Relaxed structures: I-42d CuInS2(103) on I-42m Cu2HgGeS4(103)

1 cell of CuInS2(103) on 1 of Cu2HgGeS4(103), with [010] along [010]; the film is strained by −0.1% and −1.9% in the plane and +0.8% along its normal. The learned potential PET-MAD placed the film on the substrate, for up to three pairs of terminations. DFT then relaxed up to 6 Å on each side of the interface, with the rest of the substrate held and the rest of the film rigid, and the same atoms of each slab alone.

The interface (32 Cu, 8 Ge, 8 Hg, 16 In and 64 S atoms), relaxed in r2SCAN+rVV10:
128
Lattice="5.4911 0 0 -2.7456 9.7515 0 0 0 61.44" pbc="T T F"
S -1.646 6.001 6.686
S 4.069 2.415 7.502
Ge 3.124 4.316 7.775
S 1.609 8.684 8.242
Hg 0.024 6.812 8.341
Cu 3.08 0.738 8.553
S 1.396 4.553 9.081
Cu -0.12 2.827 9.359
S 1.187 0.951 9.651
Ge 2.767 8.824 10.143
S -1.448 7.054 10.602
Cu 2.748 5.192 10.842
S 4.216 3.464 11.229
Hg 2.764 1.386 11.62
S 1.522 9.12 12.003
Cu 0 7.461 12.329
S 1.236 5.546 12.53
Ge 0 3.745 13.064
S 1.236 1.944 13.598
Cu 0 0.028 13.799
S -1.236 8.096 14.147
Hg 2.746 6.064 14.534
S 4.255 4.031 14.921
Cu 2.746 2.348 15.269
S 3.981 0.432 15.47
Ge 0 8.383 16.003
S 1.236 6.582 16.537
Cu 0 4.667 16.738
S 1.51 2.983 17.086
Hg 0 0.95 17.473
S -1.236 8.669 17.86
Cu 2.746 6.986 18.208
S 3.981 5.071 18.409
Ge 2.746 3.269 18.943
S 3.981 1.468 19.476
Cu 0 9.305 19.678
S 1.51 7.621 20.026
Hg 0 5.588 20.413
S 1.51 3.556 20.799
Cu 0 1.872 21.147
S -1.51 9.709 21.349
Ge 2.746 7.908 21.882
S -1.51 6.106 22.416
Cu 2.746 4.191 22.617
S 4.255 2.508 22.965
Hg 2.746 0.475 23.352
S 1.51 8.194 23.739
Cu 0 6.511 24.087
S 1.236 4.595 24.288
Ge -0.008 2.801 24.828
S 1.232 0.994 25.326
Cu 2.763 8.822 25.545
S -1.225 7.139 25.915
Hg 2.754 5.088 26.267
S 4.277 3.106 26.703
Cu 2.765 1.429 26.966
S 1.226 9.242 27.191
Ge 0.056 7.401 27.741
S 1.304 5.632 28.296
Cu 0.003 3.772 28.55
S 1.514 2.06 28.756
Hg -0.057 0.213 29.093
S -1.344 7.737 29.531
Cu 2.794 5.933 30.011
S 4.25 4.228 30.391
In 2.769 2.375 30.842
S 4.225 0.369 31.352
In 0.04 8.128 31.598
S 1.473 6.16 31.882
Cu -0.025 4.451 32.295
S 1.233 2.575 32.774
Cu 0.054 0.678 33.197
S -1.321 8.649 33.598
In 2.776 6.631 33.936
S -1.149 4.756 34.288
In 2.777 2.876 34.681
S 4.161 0.848 35.004
Cu 0.007 8.849 35.458
S 1.256 6.973 35.855
Cu 0.02 5.08 36.232
S 1.431 3.339 36.712
In 0.027 1.331 37.016
S -1.162 9.198 37.399
In 2.773 7.313 37.785
S -1.313 5.307 38.087
Cu 2.763 3.568 38.558
S 4.008 1.686 38.948
Cu 0.02 9.554 39.328
S 1.431 7.812 39.808
In 0.027 5.805 40.112
S 1.584 3.92 40.495
In 0.028 2.035 40.88
S 1.433 0.029 41.183
Cu 2.763 8.042 41.654
S -1.483 6.16 42.044
Cu 2.765 4.276 42.424
S 4.177 2.534 42.903
In 2.773 0.527 43.208
S 1.584 8.393 43.59
In 0.028 6.509 43.976
S 1.433 4.503 44.279
Cu 0.018 2.764 44.75
S 1.262 0.882 45.14
Cu 2.765 8.749 45.52
S -1.315 7.008 45.999
In 2.773 5 46.304
S 4.329 3.115 46.686
In 2.773 1.231 47.072
S 1.433 8.976 47.375
Cu 0.018 7.237 47.846
S 1.262 5.355 48.236
Cu 0.02 3.471 48.616
S 1.431 1.73 49.095
In 2.773 9.474 49.4
S -1.159 7.586 49.82
In 2.756 5.692 50.181
S 4.214 3.721 50.475
Cu 2.874 1.932 50.879
S 1.256 9.746 51.366
Cu -0.167 7.921 51.899
S 1.44 6.186 52.211
In -0.071 4.229 52.623
S 1.475 2.243 52.696
In 0.43 0.02 52.909
Cu 3.198 6.116 53.621
Cu 2.86 3.253 53.943
S -1.138 8.036 53.952
S -1.175 4.529 54.769

The strained slab of I-42d CuInS2(103) alone (16 Cu, 16 In and 32 S atoms), relaxed in r2SCAN+rVV10:
64
Lattice="5.4911 0 0 -2.7456 9.7515 0 0 0 38.4" pbc="T T F"
S -1.098 4.365 6.919
S 4.326 0.379 7.707
In 3.23 2.614 7.862
S 1.413 6.196 8.61
In 0.404 8.371 8.832
Cu -0.124 4.449 8.928
S 1.293 2.569 9.413
Cu -0.067 0.691 9.697
S -1.432 8.695 10.382
In 2.81 6.522 10.598
S -1.121 4.675 11.014
In 2.744 2.833 11.401
S 4.191 0.841 11.676
Cu 0.03 8.828 12.163
S 1.288 6.945 12.548
Cu 0.028 5.057 12.947
S 1.439 3.316 13.426
In 0.035 1.308 13.73
S -1.154 9.175 14.113
In 2.782 7.29 14.499
S -1.305 5.284 14.802
Cu 2.771 3.545 15.273
S 4.016 1.663 15.663
Cu 0.028 9.531 16.043
S 1.439 7.789 16.522
In 0.036 5.782 16.826
S 1.592 3.897 17.209
In 0.036 2.012 17.595
S 1.441 0.006 17.897
Cu 2.771 8.019 18.369
S -1.475 6.137 18.759
Cu 2.773 4.253 19.138
S 4.185 2.511 19.618
In 2.781 0.504 19.922
S 1.592 8.37 20.305
In 0.036 6.486 20.691
S 1.441 4.479 20.993
Cu 0.026 2.741 21.464
S 1.27 0.859 21.855
Cu 2.773 8.726 22.234
S -1.306 6.985 22.714
In 2.781 4.977 23.018
S 4.337 3.092 23.401
In 2.782 1.208 23.787
S 1.441 8.953 24.089
Cu 0.026 7.214 24.56
S 1.27 5.332 24.95
Cu 0.028 3.448 25.33
S 1.439 1.707 25.809
In 2.781 9.45 26.114
S -1.15 7.563 26.534
In 2.764 5.669 26.895
S 4.223 3.698 27.19
Cu 2.882 1.909 27.594
S 1.264 9.723 28.08
Cu -0.159 7.898 28.614
S 1.448 6.163 28.926
In -0.063 4.205 29.338
S 1.483 2.22 29.41
In -2.308 9.748 29.623
Cu 3.206 6.092 30.335
Cu 2.868 3.23 30.657
S -1.13 8.013 30.667
S -1.166 4.506 31.483

The interface (32 Cu, 8 Ge, 8 Hg, 16 In and 64 S atoms), relaxed in r2SCAN+rVV10:
128
Lattice="5.4911 0 0 -2.7456 9.7515 0 0 0 61.44" pbc="T T F"
S 1.585 3.902 6.864
S -0.993 9.646 7.327
Cu 0.022 5.197 7.468
Hg 0.233 1.672 7.792
S -1.656 6.193 8.295
Cu -2.334 8.402 8.485
Ge 2.715 4.262 8.733
S 3.929 2.421 9.301
Cu 2.578 0.461 9.368
S 1.457 8.605 9.894
Hg 0.034 6.502 10.278
S 1.512 4.478 10.649
Cu -0.024 2.802 10.969
S 1.246 0.903 11.2
Ge 2.74 8.861 11.726
S -1.51 7.057 12.254
Cu 2.746 5.142 12.455
S 4.255 3.458 12.803
Hg 2.746 1.425 13.19
S 1.51 9.144 13.576
Cu 0 7.461 13.925
S 1.236 5.546 14.126
Ge 0 3.745 14.659
S 1.236 1.944 15.193
Cu 0 0.028 15.394
S -1.236 8.096 15.742
Hg 2.746 6.064 16.129
S 4.255 4.031 16.516
Cu 2.746 2.348 16.864
S 3.981 0.432 17.065
Ge 0 8.383 17.599
S 1.236 6.582 18.132
Cu 0 4.667 18.334
S 1.51 2.983 18.682
Hg 0 0.95 19.069
S -1.236 8.669 19.455
Cu 2.746 6.986 19.803
S 3.981 5.071 20.005
Ge 2.746 3.269 20.538
S 3.981 1.468 21.072
Cu 0 9.305 21.273
S 1.51 7.621 21.621
Hg 0 5.588 22.008
S 1.51 3.556 22.395
Cu 0 1.872 22.743
S -1.51 9.709 22.944
Ge 2.746 7.908 23.478
S -1.51 6.106 24.011
Cu 2.744 4.191 24.21
S 4.257 2.513 24.553
Hg 2.776 0.47 24.912
S 1.525 8.199 25.346
Cu -0.004 6.535 25.674
S 1.207 4.601 25.862
Ge 0.014 2.76 26.415
S 1.269 0.971 26.901
Cu 2.72 8.868 27.187
S -1.214 7.2 27.5
Hg 2.911 5.079 27.669
S 4.226 3.022 28.256
Cu 2.762 1.309 28.634
S 1.372 9.249 28.974
Ge 0.058 7.5 29.336
S 1.199 5.535 29.69
Cu 0.035 3.586 30.05
S 1.331 1.762 30.334
Cu -2.71 9.684 30.73
S -1.254 7.925 31.167
In 2.803 5.913 31.599
S 4.297 3.993 31.944
In 2.736 2.071 32.276
S 4.213 0.102 32.619
Cu 0.026 8.128 33.059
S 1.269 6.245 33.498
Cu 0.033 4.341 33.85
S 1.448 2.607 34.343
In 0.044 0.606 34.644
S -1.146 8.455 35.005
In 2.802 6.565 35.423
S 4.193 4.546 35.712
Cu 2.777 2.807 36.183
S 4.022 0.925 36.573
Cu 0.034 8.793 36.953
S 1.445 7.051 37.433
In 0.042 5.044 37.737
S 1.598 3.159 38.12
In 0.042 1.274 38.505
S -1.299 9.02 38.808
Cu 2.777 7.281 39.279
S -1.469 5.399 39.669
Cu 2.779 3.515 40.049
S 4.191 1.773 40.528
In 0.042 9.517 40.833
S 1.598 7.633 41.216
In 0.042 5.748 41.601
S 1.447 3.742 41.904
Cu 0.032 2.003 42.375
S 1.276 0.121 42.765
Cu 2.779 7.988 43.145
S -1.3 6.247 43.624
In 2.787 4.239 43.929
S 4.343 2.355 44.311
In 2.788 0.47 44.697
S 1.447 8.215 45
Cu 0.032 6.476 45.471
S 1.276 4.594 45.861
Cu 0.034 2.71 46.241
S 1.445 0.969 46.72
In 2.787 8.713 47.025
S -1.148 6.828 47.407
In 2.788 4.943 47.793
S 4.192 2.937 48.096
Cu 2.777 1.198 48.567
S 1.276 9.068 48.957
Cu 0.042 7.18 49.359
S 1.44 5.408 49.836
In 0.001 3.416 50.117
S 1.615 1.567 50.493
In 2.799 9.472 50.92
S -1.439 7.307 51.125
Cu 2.652 5.569 51.802
S 4.032 3.693 52.091
Cu 2.609 1.844 52.573
In 0.396 7.646 52.674
S 4.152 0.063 52.904
In 0.473 3.663 53.653
S 1.571 5.886 53.805
S 1.647 1.913 54.588

The strained slab of I-42d CuInS2(103) alone (16 Cu, 16 In and 32 S atoms), relaxed in r2SCAN+rVV10:
64
Lattice="5.4911 0 0 -2.7456 9.7515 0 0 0 38.4" pbc="T T F"
S 1.589 1.728 6.91
Cu 0.149 3.021 7.732
S -1.114 7.97 7.743
Cu 0.486 0.14 8.059
In 3.184 6.236 8.769
S 4.238 4.004 8.977
In 2.678 2.027 9.073
S 4.212 0.076 9.466
Cu -0.124 8.092 9.786
S 1.286 6.249 10.335
Cu 0.128 4.318 10.8
S 1.478 2.54 11.224
In 0.028 0.562 11.506
S -1.13 8.42 11.866
In 2.797 6.544 12.313
S 4.198 4.516 12.597
Cu 2.783 2.777 13.068
S 4.027 0.895 13.458
Cu 0.039 8.762 13.838
S 1.451 7.021 14.317
In 0.047 5.013 14.621
S 1.603 3.129 15.004
In 0.047 1.244 15.39
S -1.293 8.989 15.692
Cu 2.783 7.25 16.164
S -1.464 5.368 16.554
Cu 2.785 3.484 16.933
S 4.196 1.743 17.413
In 0.047 9.487 17.717
S 1.603 7.602 18.1
In 0.047 5.717 18.486
S 1.452 3.711 18.788
Cu 0.037 1.972 19.259
S 1.282 0.09 19.65
Cu 2.785 7.958 20.029
S -1.295 6.216 20.509
In 2.793 4.209 20.813
S 4.349 2.324 21.196
In 2.793 0.439 21.582
S 1.452 8.184 21.884
Cu 0.037 6.446 22.355
S 1.282 4.564 22.745
Cu 0.039 2.68 23.125
S 1.451 0.938 23.605
In 2.793 8.682 23.909
S -1.142 6.797 24.292
In 2.793 4.913 24.677
S 4.198 2.906 24.98
Cu 2.783 1.168 25.451
S 1.282 9.037 25.841
Cu 0.048 7.149 26.243
S 1.445 5.377 26.721
In 0.007 3.386 27.001
S 1.62 1.537 27.378
In 2.804 9.441 27.805
S -1.434 7.276 28.01
Cu 2.657 5.538 28.687
S 4.037 3.663 28.975
Cu 2.614 1.814 29.457
In 0.402 7.616 29.558
S 4.158 0.033 29.788
In 0.479 3.633 30.538
S 1.577 5.855 30.689
S 1.653 1.882 31.473

The interface (32 Cu, 8 Ge, 8 Hg, 16 In and 64 S atoms), relaxed in r2SCAN+rVV10:
128
Lattice="5.4911 0 0 -2.7456 9.7515 0 0 0 61.44" pbc="T T F"
S 1.585 3.902 6.794
S -0.993 9.646 7.257
Cu 0.022 5.197 7.398
Hg 0.233 1.672 7.722
S -1.656 6.193 8.225
Cu -2.334 8.402 8.415
Ge 2.715 4.262 8.663
S 3.929 2.421 9.231
Cu 2.578 0.461 9.298
S 1.457 8.605 9.824
Hg 0.034 6.502 10.208
S 1.512 4.478 10.579
Cu -0.024 2.802 10.899
S 1.246 0.903 11.131
Ge 2.74 8.861 11.656
S -1.51 7.057 12.184
Cu 2.746 5.142 12.385
S 4.255 3.458 12.733
Hg 2.746 1.425 13.12
S 1.51 9.144 13.507
Cu 0 7.461 13.855
S 1.236 5.546 14.056
Ge 0 3.745 14.589
S 1.236 1.944 15.123
Cu 0 0.028 15.324
S -1.236 8.096 15.672
Hg 2.746 6.064 16.059
S 4.255 4.031 16.446
Cu 2.746 2.348 16.794
S 3.981 0.432 16.995
Ge 0 8.383 17.529
S 1.236 6.582 18.062
Cu 0 4.667 18.264
S 1.51 2.983 18.612
Hg 0 0.95 18.999
S -1.236 8.669 19.385
Cu 2.746 6.986 19.733
S 3.981 5.071 19.935
Ge 2.746 3.269 20.468
S 3.981 1.468 21.002
Cu 0 9.305 21.203
S 1.51 7.621 21.551
Hg 0 5.588 21.938
S 1.51 3.556 22.325
Cu 0 1.872 22.673
S -1.51 9.709 22.874
Ge 2.746 7.908 23.408
S -1.51 6.106 23.941
Cu 2.739 4.194 24.146
S 4.258 2.516 24.476
Hg 2.773 0.483 24.844
S 1.509 8.19 25.268
Cu -0.019 6.517 25.623
S 1.211 4.594 25.802
Ge -0.012 2.765 26.354
S 1.272 0.981 26.832
Cu 2.769 8.842 27.067
S -1.25 7.132 27.452
Hg 2.843 4.919 27.709
S 4.347 3.029 28.243
Cu 2.751 1.435 28.556
S 1.273 9.255 28.763
Ge 0.053 7.425 29.242
S 1.13 5.518 29.662
S 1.55 2.063 30.357
In 0.027 0.28 30.683
S -1.242 7.865 31.113
In 2.747 5.818 31.554
S 4.204 3.893 31.741
Cu 2.776 2.17 32.245
S 4.021 0.267 32.651
Cu 0.032 8.133 33.002
S 1.422 6.398 33.54
In 0.004 4.35 33.777
S 1.591 2.493 34.198
In 0.053 0.602 34.576
S -1.3 8.326 34.861
Cu 2.79 6.579 35.368
S 4.021 4.696 35.742
Cu 2.779 2.807 36.119
S 4.19 1.065 36.599
In 0.041 8.809 36.903
S 1.597 6.924 37.286
In 0.042 5.04 37.672
S 1.446 3.034 37.974
Cu 0.031 1.295 38.445
S -1.47 9.164 38.836
Cu 2.779 7.28 39.215
S -1.301 5.539 39.695
In 2.787 3.531 39.999
S 4.343 1.647 40.382
In 0.042 9.513 40.768
S 1.447 7.507 41.07
Cu 0.031 5.768 41.541
S 1.276 3.886 41.931
Cu 0.033 2.002 42.311
S 1.445 0.261 42.791
In 2.787 8.005 43.095
S -1.148 6.12 43.478
In 2.787 4.235 43.864
S 4.192 2.229 44.166
Cu 2.777 0.49 44.637
S 1.276 8.36 45.027
Cu 0.033 6.476 45.407
S 1.445 4.734 45.886
In 0.041 2.727 46.191
S 1.597 0.842 46.573
In 2.787 8.709 46.959
S -1.299 6.702 47.262
Cu 2.777 4.963 47.733
S 4.021 3.082 48.123
Cu 2.779 1.198 48.503
S 1.445 9.208 48.982
In 0.041 7.2 49.287
S 1.601 5.312 49.707
In 0.024 3.418 50.068
S 1.483 1.447 50.362
Cu -2.604 9.41 50.766
S -1.476 7.473 51.253
Cu 2.592 5.648 51.786
S 4.199 3.913 52.099
In 2.688 1.955 52.51
S 1.489 9.721 52.583
In 0.443 7.497 52.796
Cu 0.467 3.842 53.508
Cu 0.128 0.979 53.83
S 1.621 5.762 53.839
S 1.585 2.256 54.656
